Relaxed structures: Pm-3m CsPbCl3(100) on Fm-3m BaS(100)

5 cells of CsPbCl3(100) on 8 of BaS(100), with [02-1] along [001]; the film is strained by +1.6% and +1.6% in the plane and −0.4% along its normal. The learned potential PET-MAD placed the film on the substrate, for up to three pairs of terminations. DFT then relaxed up to 6 Å on each side of the interface, with the rest of the substrate held and the rest of the film rigid, and the same atoms of each slab alone.

The interface (48 Ba, 60 Cl, 20 Cs, 20 Pb and 48 S atoms), relaxed in r2SCAN+rVV10:
196
Lattice="9.034 9.034 0 -9.034 9.034 0 0 0 51.84" pbc="T T F"
S 0.002 0.002 6.614
Ba -2.255 2.259 6.608
S -4.515 4.519 6.614
S 0.002 4.519 6.614
S 4.519 4.519 6.614
Ba -6.772 6.776 6.608
Ba -2.255 6.776 6.608
Ba 2.262 6.776 6.608
S -4.515 9.036 6.614
S 0.002 9.036 6.614
S 4.519 9.036 6.614
Ba -6.772 11.293 6.608
Ba -2.255 11.293 6.608
Ba 2.262 11.293 6.608
S 0.002 13.553 6.614
Ba -2.255 15.81 6.608
Ba 0.004 0.004 9.748
S -2.257 2.264 9.74
S 2.26 2.264 9.74
Ba -4.513 4.521 9.748
Ba 0.004 4.521 9.748
Ba 4.521 4.521 9.748
S -6.774 6.781 9.74
S -2.257 6.781 9.74
S 2.26 6.781 9.74
S 6.777 6.781 9.74
Ba -4.513 9.038 9.748
Ba 0.004 9.038 9.748
Ba 4.521 9.038 9.748
S -2.257 11.298 9.74
S 2.26 11.298 9.74
Ba 0.004 13.555 9.748
S 0 0 12.957
Ba -2.259 2.259 12.957
Ba 2.259 2.259 12.957
S -4.517 4.517 12.957
S 0 4.517 12.957
S 4.517 4.517 12.957
Ba -6.775 6.775 12.957
Ba -2.259 6.776 12.957
Ba 2.259 6.776 12.957
Ba 6.775 6.775 12.957
S -4.517 9.034 12.957
S 0 9.034 12.957
S 4.517 9.034 12.957
Ba -2.259 11.293 12.957
Ba 2.259 11.293 12.957
S 0 13.551 12.957
Ba 0 0 16.151
S -2.259 2.259 16.151
S 2.259 2.259 16.151
Ba -4.517 4.517 16.151
Ba 0 4.517 16.151
Ba 4.517 4.517 16.151
S -6.775 6.775 16.151
S -2.259 6.776 16.151
S 2.259 6.776 16.151
S 6.775 6.775 16.151
Ba -4.517 9.034 16.151
Ba 0 9.034 16.151
Ba 4.517 9.034 16.151
S -2.259 11.293 16.151
S 2.259 11.293 16.151
Ba 0 13.551 16.151
S -0.011 0.042 19.318
Ba -2.266 2.307 19.325
Ba 2.266 2.278 19.345
Ba 2.257 11.264 19.286
S -0.056 13.508 19.349
S 4.487 13.567 19.328
Ba 2.216 15.789 19.307
S 0.045 4.565 19.38
Ba -2.289 6.753 19.388
Ba 2.302 6.798 19.375
S -4.543 9.03 19.365
S -0.019 8.979 19.362
S 4.562 9.016 19.355
Ba -2.266 11.245 19.366
S -4.489 13.551 19.427
Ba -2.228 15.811 19.378
S 2.213 11.225 22.301
S -2.235 2.406 22.412
S 2.077 15.811 22.359
Ba -0.019 0.084 22.456
Ba 0.084 13.421 22.539
Ba 4.337 13.498 22.535
S 2.262 2.338 22.58
Ba -0.046 4.588 22.569
Ba -4.646 8.85 22.552
Ba 0.053 8.99 22.554
Ba 4.636 9.209 22.578
S -2.317 11.124 22.618
Ba -4.402 13.563 22.622
S -2.346 6.704 22.675
S 2.422 6.856 22.676
S -2.139 15.799 22.719
Pb 2.076 2.387 25.413
Cl 3.9 9.805 25.449
Pb -0.885 15.75 25.442
Cl -0.197 0.512 25.534
Pb 2.656 7.385 25.524
Cl -5.165 9.308 25.531
Pb -2.373 10.635 25.492
Cl 3.639 14.196 25.52
Cl 0.509 5 25.622
Cl 0.371 8.964 25.615
Cl -4.379 12.78 25.611
Cl -0.6 12.831 25.59
Pb -2.711 5.265 25.656
Cl 5.824 7.061 26.522
Cl -2.607 7.511 26.908
Cs 1.864 11.492 27.863
Cl -3.094 4.103 28.22
Cl 0.073 15.63 28.238
Cl 1.888 2.5 28.336
Cl -1.885 10.651 28.327
Cl 2.95 7.94 28.382
Cs 7.179 9.816 28.617
Cs -5.641 8.039 28.666
Cs -0.062 6.257 28.881
Cs -3.686 13.581 28.889
Pb 1.746 2.699 31.103
Cl -0.964 3.603 31.103
Pb -3.675 4.506 31.103
Cl 2.649 5.41 31.103
Cl -2.771 7.216 31.103
Cl 6.263 7.216 31.103
Pb 3.553 8.12 31.103
Cl -8.192 9.023 31.103
Cl 0.842 9.023 31.103
Pb -1.868 9.927 31.103
Cl -4.578 10.83 31.103
Cl 4.456 10.83 31.103
Cl -0.965 12.637 31.103
Cl 2.649 14.444 31.103
Pb -0.061 15.347 31.103
Cl 1.746 2.699 33.906
Cl -3.675 4.506 33.906
Cs -0.061 6.313 33.906
Cs -5.481 8.12 33.906
Cl 3.553 8.12 33.906
Cl -1.868 9.927 33.906
Cs 7.166 9.927 33.906
Cs 1.746 11.733 33.906
Cs -3.675 13.54 33.906
Cl -0.061 15.347 33.906
Pb 1.746 2.699 36.708
Cl -0.964 3.603 36.708
Pb -3.675 4.506 36.708
Cl 2.649 5.41 36.708
Cl -2.771 7.216 36.708
Cl 6.263 7.216 36.708
Pb 3.553 8.12 36.708
Cl -8.192 9.023 36.708
Cl 0.842 9.023 36.708
Pb -1.868 9.927 36.708
Cl -4.578 10.83 36.708
Cl 4.456 10.83 36.708
Cl -0.965 12.637 36.708
Cl 2.649 14.444 36.708
Pb -0.061 15.347 36.708
Cl 1.746 2.699 39.511
Cl -3.675 4.506 39.511
Cs -0.061 6.313 39.511
Cs -5.481 8.12 39.511
Cl 3.553 8.12 39.511
Cl -1.868 9.927 39.511
Cs 7.166 9.927 39.511
Cs 1.746 11.733 39.511
Cs -3.675 13.54 39.511
Cl -0.061 15.347 39.511
Cl -0.971 3.597 42.317
Cl 2.641 5.418 42.316
Cl -2.78 7.224 42.316
Cl 6.256 7.211 42.317
Cl -8.2 9.031 42.316
Cl 0.836 9.018 42.317
Cl -4.585 10.825 42.317
Cl 4.447 10.838 42.316
Cl -0.973 12.645 42.316
Cl 2.643 14.438 42.317
Pb 1.738 2.704 42.436
Pb -3.683 4.511 42.436
Pb 3.545 8.125 42.436
Pb -1.876 9.932 42.436
Pb -0.069 15.352 42.436
Cs -0.056 6.32 44.624
Cs -5.476 8.127 44.624
Cs 7.171 9.934 44.624
Cs 1.751 11.74 44.624
Cs -3.67 13.547 44.624
Cl 1.705 2.691 45.189
Cl -3.715 4.497 45.189
Cl 3.512 8.111 45.189
Cl -1.909 9.918 45.189
Cl -0.102 15.338 45.189

The strained slab of Pm-3m CsPbCl3(100) alone (60 Cl, 20 Cs and 20 Pb atoms), relaxed in r2SCAN+rVV10:
100
Lattice="9.034 9.034 0 -9.034 9.034 0 0 0 33.6" pbc="T T F"
Pb 1.721 2.681 7.023
Pb -3.704 4.486 7.024
Pb 3.524 8.098 7.027
Pb -1.894 9.908 7.03
Pb -0.086 15.325 7.028
Cl -0.961 3.578 7.347
Cl 2.634 5.409 7.395
Cl -2.791 7.219 7.367
Cl 6.263 7.189 7.354
Cl -8.199 9.022 7.352
Cl 0.841 8.995 7.388
Cl -4.574 10.815 7.382
Cl 4.438 10.83 7.369
Cl -0.972 12.632 7.399
Cl 2.651 14.417 7.406
Cs 7.157 9.912 9.644
Cl 1.73 2.68 9.664
Cl -3.633 4.491 9.666
Cs -0.087 6.285 9.658
Cs -5.494 8.114 9.655
Cl 3.583 8.124 9.667
Cl -1.868 9.906 9.669
Cs 1.739 11.706 9.665
Cs -3.682 13.529 9.661
Cl -0.069 15.372 9.668
Pb 1.738 2.697 12.522
Cl -0.972 3.601 12.522
Pb -3.682 4.504 12.522
Cl 2.641 5.408 12.522
Cl -2.779 7.214 12.522
Cl 6.255 7.214 12.522
Pb 3.545 8.118 12.522
Cl -8.199 9.021 12.522
Cl 0.835 9.021 12.522
Pb -1.876 9.925 12.522
Cl -4.586 10.828 12.522
Cl 4.448 10.828 12.522
Cl -0.972 12.635 12.522
Cl 2.641 14.442 12.522
Pb -0.069 15.345 12.522
Cl 1.738 2.697 15.325
Cl -3.682 4.504 15.325
Cs -0.069 6.311 15.325
Cs -5.489 8.118 15.325
Cl 3.545 8.118 15.325
Cl -1.876 9.925 15.325
Cs 7.158 9.925 15.325
Cs 1.738 11.731 15.325
Cs -3.682 13.538 15.325
Cl -0.069 15.345 15.325
Pb 1.738 2.697 18.127
Cl -0.972 3.601 18.127
Pb -3.682 4.504 18.127
Cl 2.641 5.408 18.127
Cl -2.779 7.214 18.127
Cl 6.255 7.214 18.127
Pb 3.545 8.118 18.127
Cl -8.199 9.021 18.127
Cl 0.835 9.021 18.127
Pb -1.876 9.925 18.127
Cl -4.586 10.828 18.127
Cl 4.448 10.828 18.127
Cl -0.972 12.635 18.127
Cl 2.641 14.442 18.127
Pb -0.069 15.345 18.127
Cl 1.738 2.697 20.93
Cl -3.682 4.504 20.93
Cs -0.069 6.311 20.93
Cs -5.489 8.118 20.93
Cl 3.545 8.118 20.93
Cl -1.876 9.925 20.93
Cs 7.158 9.925 20.93
Cs 1.738 11.731 20.93
Cs -3.682 13.538 20.93
Cl -0.069 15.345 20.93
Cl -0.979 3.595 23.736
Cl 2.633 5.416 23.735
Cl -2.787 7.222 23.735
Cl 6.249 7.209 23.736
Cl -8.208 9.029 23.735
Cl 0.828 9.016 23.736
Cl -4.592 10.823 23.736
Cl 4.44 10.836 23.735
Cl -0.981 12.643 23.735
Cl 2.635 14.436 23.736
Pb 1.73 2.703 23.855
Pb -3.69 4.509 23.855
Pb 3.537 8.123 23.855
Pb -1.883 9.93 23.855
Pb -0.077 15.35 23.855
Cs -0.063 6.318 26.044
Cs -5.484 8.125 26.044
Cs 7.164 9.931 26.044
Cs 1.743 11.738 26.044
Cs -3.677 13.545 26.044
Cl 1.698 2.689 26.608
Cl -3.723 4.495 26.608
Cl 3.504 8.109 26.608
Cl -1.916 9.916 26.608
Cl -0.109 15.336 26.608

The interface (48 Ba, 60 Cl, 20 Cs, 20 Pb and 48 S atoms), relaxed in r2SCAN+rVV10:
196
Lattice="9.034 9.034 0 -9.034 9.034 0 0 0 51.84" pbc="T T F"
S 0.002 0.002 6.656
Ba -2.255 2.259 6.65
S -4.515 4.519 6.656
S 0.002 4.519 6.656
S 4.519 4.519 6.656
Ba -6.772 6.776 6.65
Ba -2.255 6.776 6.65
Ba 2.262 6.776 6.65
S -4.515 9.036 6.656
S 0.002 9.036 6.656
S 4.519 9.036 6.656
Ba -6.772 11.293 6.65
Ba -2.255 11.293 6.65
Ba 2.262 11.293 6.65
S 0.002 13.553 6.656
Ba -2.255 15.81 6.65
Ba 0.004 0.004 9.79
S -2.257 2.264 9.782
S 2.26 2.264 9.782
Ba -4.513 4.521 9.79
Ba 0.004 4.521 9.79
Ba 4.521 4.521 9.79
S -6.774 6.781 9.782
S -2.257 6.781 9.782
S 2.26 6.781 9.782
S 6.777 6.781 9.782
Ba -4.513 9.038 9.79
Ba 0.004 9.038 9.79
Ba 4.521 9.038 9.79
S -2.257 11.298 9.782
S 2.26 11.298 9.782
Ba 0.004 13.555 9.79
S 0 0 12.999
Ba -2.259 2.259 12.999
Ba 2.259 2.259 12.999
S -4.517 4.517 12.999
S 0 4.517 12.999
S 4.517 4.517 12.999
Ba -6.775 6.775 12.999
Ba -2.259 6.776 12.999
Ba 2.259 6.776 12.999
Ba 6.775 6.775 12.999
S -4.517 9.034 12.999
S 0 9.034 12.999
S 4.517 9.034 12.999
Ba -2.259 11.293 12.999
Ba 2.259 11.293 12.999
S 0 13.551 12.999
Ba 0 0 16.193
S -2.259 2.259 16.193
S 2.259 2.259 16.193
Ba -4.517 4.517 16.193
Ba 0 4.517 16.193
Ba 4.517 4.517 16.193
S -6.775 6.775 16.193
S -2.259 6.776 16.193
S 2.259 6.776 16.193
S 6.775 6.775 16.193
Ba -4.517 9.034 16.193
Ba 0 9.034 16.193
Ba 4.517 9.034 16.193
S -2.259 11.293 16.193
S 2.259 11.293 16.193
Ba 0 13.551 16.193
S 4.487 4.536 19.346
Ba -6.782 11.268 19.338
S -4.494 4.502 19.409
S -0.008 4.474 19.414
Ba -6.735 6.764 19.403
Ba -2.226 6.753 19.427
Ba 2.204 6.791 19.406
Ba 6.76 6.781 19.409
S -4.469 9.031 19.368
S 4.484 9.021 19.413
S -0.018 9.062 19.425
Ba -2.232 11.332 19.376
Ba 2.255 11.304 19.434
Ba 6.76 11.259 19.418
S 0.019 13.59 19.415
S 0.002 18.035 19.406
Ba 4.415 4.527 22.384
Ba -4.408 9.093 22.438
S -6.711 11.195 22.41
Ba -8.985 8.983 22.509
S -2.305 11.456 22.505
Ba 0.026 4.384 22.594
Ba -4.451 4.494 22.598
S 2.131 6.735 22.574
S -6.644 6.841 22.581
S -2.195 6.756 22.621
S 6.709 6.758 22.596
Ba 4.431 8.979 22.614
Ba -0.054 9.104 22.623
S 6.793 11.168 22.604
S 2.229 11.338 22.626
Ba 0.012 13.634 22.607
Cl 0.813 3.229 25.644
Cl -4.085 4.34 25.692
Cl 3.873 8.687 25.687
Cl -1.003 9.778 25.662
Cl 0.235 14.649 25.669
Cs -5.706 7.496 26.046
Cs -3.103 13.639 26.068
Cs 0.045 6.522 26.206
Cs 6.942 10.392 26.162
Cs 1.946 11.591 26.269
Cl -4.549 10.739 27.722
Pb 1.758 2.746 28.227
Cl -8.206 9.042 28.158
Cl 2.92 5.356 28.273
Pb -1.81 9.917 28.336
Cl -2.8 7.245 28.418
Pb 3.647 8.142 28.427
Pb 0.014 15.315 28.429
Pb -3.612 4.508 28.489
Cl 6.361 7.258 28.481
Cl 0.877 8.951 28.75
Cl -0.97 12.649 28.707
Cl -0.869 3.709 28.818
Cl 4.531 10.842 28.811
Cl 2.711 14.407 28.785
Cl 1.811 2.708 31.227
Cl -3.61 4.515 31.227
Cs 0.004 6.322 31.227
Cs -5.417 8.129 31.227
Cl 3.617 8.129 31.227
Cl -1.803 9.936 31.227
Cs 7.231 9.936 31.227
Cs 1.81 11.742 31.227
Cs -3.61 13.549 31.227
Cl 0.004 15.356 31.227
Pb 1.811 2.708 34.029
Cl -0.9 3.612 34.029
Pb -3.61 4.515 34.029
Cl 2.714 5.419 34.029
Cl -2.707 7.225 34.029
Cl 6.327 7.225 34.029
Pb 3.617 8.129 34.029
Cl -8.127 9.032 34.029
Cl 0.907 9.032 34.029
Pb -1.803 9.936 34.029
Cl -4.513 10.839 34.029
Cl 4.521 10.839 34.029
Cl -0.9 12.646 34.029
Cl 2.714 14.453 34.029
Pb 0.004 15.356 34.029
Cl 1.811 2.708 36.831
Cl -3.61 4.515 36.831
Cs 0.004 6.322 36.831
Cs -5.417 8.129 36.831
Cl 3.617 8.129 36.831
Cl -1.803 9.936 36.831
Cs 7.231 9.936 36.831
Cs 1.81 11.742 36.831
Cs -3.61 13.549 36.831
Cl 0.004 15.356 36.831
Pb 1.811 2.708 39.634
Cl -0.9 3.612 39.634
Pb -3.61 4.515 39.634
Cl 2.714 5.419 39.634
Cl -2.707 7.225 39.634
Cl 6.327 7.225 39.634
Pb 3.617 8.129 39.634
Cl -8.127 9.032 39.634
Cl 0.907 9.032 39.634
Pb -1.803 9.936 39.634
Cl -4.513 10.839 39.634
Cl 4.521 10.839 39.634
Cl -0.9 12.646 39.634
Cl 2.714 14.453 39.634
Pb 0.004 15.356 39.634
Cl 1.815 2.699 42.504
Cl -3.606 4.506 42.504
Cs 0.005 6.309 42.497
Cs -5.416 8.116 42.497
Cl 3.621 8.12 42.504
Cl -1.799 9.926 42.504
Cs 7.232 9.922 42.497
Cs 1.812 11.729 42.497
Cs -3.609 13.536 42.497
Cl 0.008 15.347 42.504
Cl -0.906 3.598 44.802
Cl 2.701 5.406 44.8
Cl -2.719 7.213 44.8
Cl 6.322 7.212 44.802
Cl -8.14 9.02 44.8
Cl 0.901 9.018 44.802
Cl -4.519 10.825 44.802
Cl 4.508 10.827 44.8
Cl -0.912 12.633 44.8
Cl 2.708 14.439 44.802
Pb 1.789 2.695 45.154
Pb -3.631 4.502 45.154
Pb 3.596 8.116 45.154
Pb -1.825 9.922 45.154
Pb -0.018 15.343 45.154

The strained slab of Pm-3m CsPbCl3(100) alone (60 Cl, 20 Cs and 20 Pb atoms), relaxed in r2SCAN+rVV10:
100
Lattice="9.034 9.034 0 -9.034 9.034 0 0 0 33.6" pbc="T T F"
Cl 1.238 3.011 7.025
Cl -3.953 4.287 7.064
Cl 3.339 8.438 7.054
Cl -1.296 10.191 7.056
Cl 0.282 14.847 7.064
Cs -5.55 7.635 7.55
Cs -3.148 13.39 7.533
Cs 0.307 6.472 7.601
Cs 7.143 10.305 7.607
Cs 1.88 11.677 7.712
Cl -4.534 10.648 9.373
Cl 6.406 7.305 9.545
Cl -2.643 7.193 9.601
Pb 1.827 2.711 9.684
Cl 3.002 5.328 9.742
Cl -8.132 9.021 9.654
Pb -3.585 4.497 9.824
Pb 3.664 8.127 9.771
Pb -1.764 9.914 9.75
Pb 0.033 15.322 9.791
Cl -0.838 3.688 10.065
Cl 0.926 8.964 10.101
Cl 4.594 10.818 10.079
Cl -0.943 12.648 10.133
Cl 2.743 14.423 10.129
Cl 1.824 2.7 12.667
Cl -3.596 4.507 12.667
Cs 0.017 6.314 12.667
Cs -5.403 8.121 12.667
Cl 3.631 8.121 12.667
Cl -1.789 9.928 12.667
Cs 7.245 9.928 12.667
Cs 1.824 11.734 12.667
Cs -3.596 13.541 12.667
Cl 0.017 15.348 12.667
Pb 1.824 2.7 15.47
Cl -0.886 3.604 15.47
Pb -3.596 4.507 15.47
Cl 2.728 5.41 15.47
Cl -2.693 7.217 15.47
Cl 6.341 7.217 15.47
Pb 3.631 8.121 15.47
Cl -8.113 9.024 15.47
Cl 0.921 9.024 15.47
Pb -1.789 9.928 15.47
Cl -4.5 10.831 15.47
Cl 4.534 10.831 15.47
Cl -0.886 12.638 15.47
Cl 2.728 14.444 15.47
Pb 0.017 15.348 15.47
Cl 1.824 2.7 18.272
Cl -3.596 4.507 18.272
Cs 0.017 6.314 18.272
Cs -5.403 8.121 18.272
Cl 3.631 8.121 18.272
Cl -1.789 9.928 18.272
Cs 7.245 9.928 18.272
Cs 1.824 11.734 18.272
Cs -3.596 13.541 18.272
Cl 0.017 15.348 18.272
Pb 1.824 2.7 21.075
Cl -0.886 3.604 21.075
Pb -3.596 4.507 21.075
Cl 2.728 5.41 21.075
Cl -2.693 7.217 21.075
Cl 6.341 7.217 21.075
Pb 3.631 8.121 21.075
Cl -8.113 9.024 21.075
Cl 0.921 9.024 21.075
Pb -1.789 9.928 21.075
Cl -4.5 10.831 21.075
Cl 4.534 10.831 21.075
Cl -0.886 12.638 21.075
Cl 2.728 14.444 21.075
Pb 0.017 15.348 21.075
Cl 1.828 2.691 23.944
Cl -3.592 4.498 23.944
Cs 0.018 6.301 23.937
Cs -5.402 8.107 23.937
Cl 3.635 8.111 23.944
Cl -1.785 9.918 23.944
Cs 7.246 9.914 23.937
Cs 1.825 11.721 23.937
Cs -3.595 13.528 23.937
Cl 0.021 15.339 23.944
Cl -0.892 3.59 26.243
Cl 2.715 5.398 26.241
Cl -2.706 7.205 26.241
Cl 6.335 7.204 26.243
Cl -8.126 9.012 26.241
Cl 0.915 9.01 26.243
Cl -4.506 10.817 26.243
Cl 4.522 10.819 26.241
Cl -0.899 12.625 26.241
Cl 2.722 14.431 26.243
Pb 1.803 2.687 26.595
Pb -3.618 4.494 26.595
Pb 3.61 8.107 26.595
Pb -1.811 9.914 26.595
Pb -0.004 15.335 26.595
